Relaxed surfaces of ZnCdTe2 (R3m)

Miller indices refer to the conventional cell with roughly a = 4.5 Å, c = 21.9 Å. A slab's termination, or an adsorbate's site, needn't be the most stable one. Unless it was free, the lattice is the bulk crystal's, which may come from another functional.

A (11-20) slab (7 Cd, 14 Te and 7 Zn atoms), relaxed in r2SCAN+rVV10:
28
Lattice="7.7001 0 0 2.5667 7.3126 0 0 0 27.717" pbc="T T F"
Te 7.771 2.628 6.784
Te 5.156 6.586 7.178
Cd 5.478 3.883 7.642
Zn 0.283 0.277 7.84
Cd 8.869 3.636 9.164
Te 3.773 2.618 9.392
Zn 6.332 7.288 9.416
Te 8.896 6.464 9.508
Te 7.663 2.643 11.549
Cd 5.065 3.694 11.634
Zn 7.646 0 11.687
Te 5.074 6.509 11.661
Te 3.783 2.626 13.859
Cd 8.889 3.675 13.859
Te 8.914 6.5 13.859
Zn 6.356 7.307 13.859
Zn 7.646 0 16.03
Cd 5.065 3.694 16.083
Te 5.074 6.509 16.056
Te 7.663 2.643 16.168
Te 8.896 6.464 18.209
Te 3.773 2.618 18.326
Zn 6.332 7.288 18.301
Cd 8.869 3.636 18.554
Zn 0.283 0.277 19.877
Cd 5.478 3.883 20.075
Te 5.156 6.586 20.539
Te 7.771 2.628 20.933

A (01-18) slab (7 Cd, 14 Te and 7 Zn atoms), relaxed in r2SCAN+rVV10 with the first 12 atoms held:
28
Lattice="4.4457 0 0 0 12.6049 0 0 0 27.9673" pbc="T T F"
Zn 2.223 3.211 11.749
Te 0 7.872 11.657
Te 0 1.702 11.843
Cd 2.223 9.542 11.79
Te 2.223 4.736 13.891
Zn 0 0.075 13.982
Cd 0 6.406 14.023
Te 2.223 11.171 14.077
Te 0 1.6 16.124
Zn 2.223 9.544 16.216
Cd 2.223 3.27 16.257
Te 0 8.035 16.31
Te 0 1.522 6.88
Te 0 7.746 7.299
Cd 2.223 2.869 7.744
Zn 2.223 8.95 7.973
Cd 0 0.223 9.372
Te 2.223 11.085 9.434
Zn 0 6.335 9.504
Te 2.223 4.844 9.67
Te 2.223 5.023 18.424
Te 2.223 11.057 18.4
Zn 0 6.515 18.542
Cd 0 0.179 18.563
Zn 2.223 3.004 20.045
Cd 2.223 8.976 20.191
Te 0 1.868 20.802
Te 0 7.559 20.947

A (10-14) slab (10 Cd, 20 Te and 10 Zn atoms), relaxed in r2SCAN+rVV10 with the first 20 atoms held:
40
Lattice="8.8913 0 0 0 8.9346 0 0 0 30.1648" pbc="T T F"
Te 0 6.826 11.879
Te 4.446 6.826 11.879
Te 0 2.172 12.01
Te 4.446 2.172 12.01
Zn 0 0.019 13.521
Zn 4.446 0.019 13.521
Cd 0 4.528 13.492
Cd 4.446 4.528 13.492
Te 2.223 0.103 15.03
Te 6.669 0.103 15.03
Te 2.223 4.384 15.161
Te 6.669 4.384 15.161
Cd 2.223 6.74 16.643
Cd 6.669 6.74 16.643
Zn 2.223 2.231 16.673
Zn 6.669 2.231 16.673
Te 0 2.315 18.182
Te 4.446 2.315 18.182
Te 0 6.596 18.313
Te 4.446 6.596 18.313
Cd 0 8.796 8.503
Te 2.6 8.823 8.654
Te 6.292 8.822 8.653
Te 2.001 4.622 8.792
Zn 4.445 4.638 8.763
Te 6.889 4.621 8.793
Cd 2.229 2.191 10.302
Cd 6.662 2.191 10.302
Zn 2.235 6.793 10.372
Zn 6.657 6.793 10.372
Zn 4.449 4.424 19.789
Zn 8.885 4.423 19.789
Cd 4.473 0.015 19.885
Cd 8.874 0.016 19.884
Te 2.221 4.243 21.3
Te 6.667 4.766 21.275
Zn 2.222 6.699 21.435
Te 2.227 0.208 21.649
Cd 6.668 2.194 21.711
Te 6.674 8.525 21.676

A (01-15) slab (5 Cd, 10 Te and 5 Zn atoms), relaxed in r2SCAN+rVV10 with the first 8 atoms held:
20
Lattice="4.4457 0 0 2.2228 9.7288 0 0 0 27.8073" pbc="T T F"
Zn 4.446 9.318 11.497
Te 2.223 7.871 11.936
Cd 4.446 3.222 12.978
Te 2.223 1.566 13.232
Zn 2.223 6.778 14.391
Te 4.446 5.332 14.829
Cd 2.223 0.682 15.872
Te 2.223 8.755 16.126
Te 2.223 6.545 7.068
Cd 4.446 8.012 7.621
Te 2.223 0.688 9.002
Zn 4.446 2.019 9.279
Cd 2.223 5.98 9.856
Te 4.446 4.3 10.321
Zn 4.446 4.422 17.438
Te 2.223 2.929 17.511
Cd 2.223 7.698 18.87
Te 4.446 6.089 19.359
Zn 2.223 1.239 19.511
Te 4.446 0.324 20.461
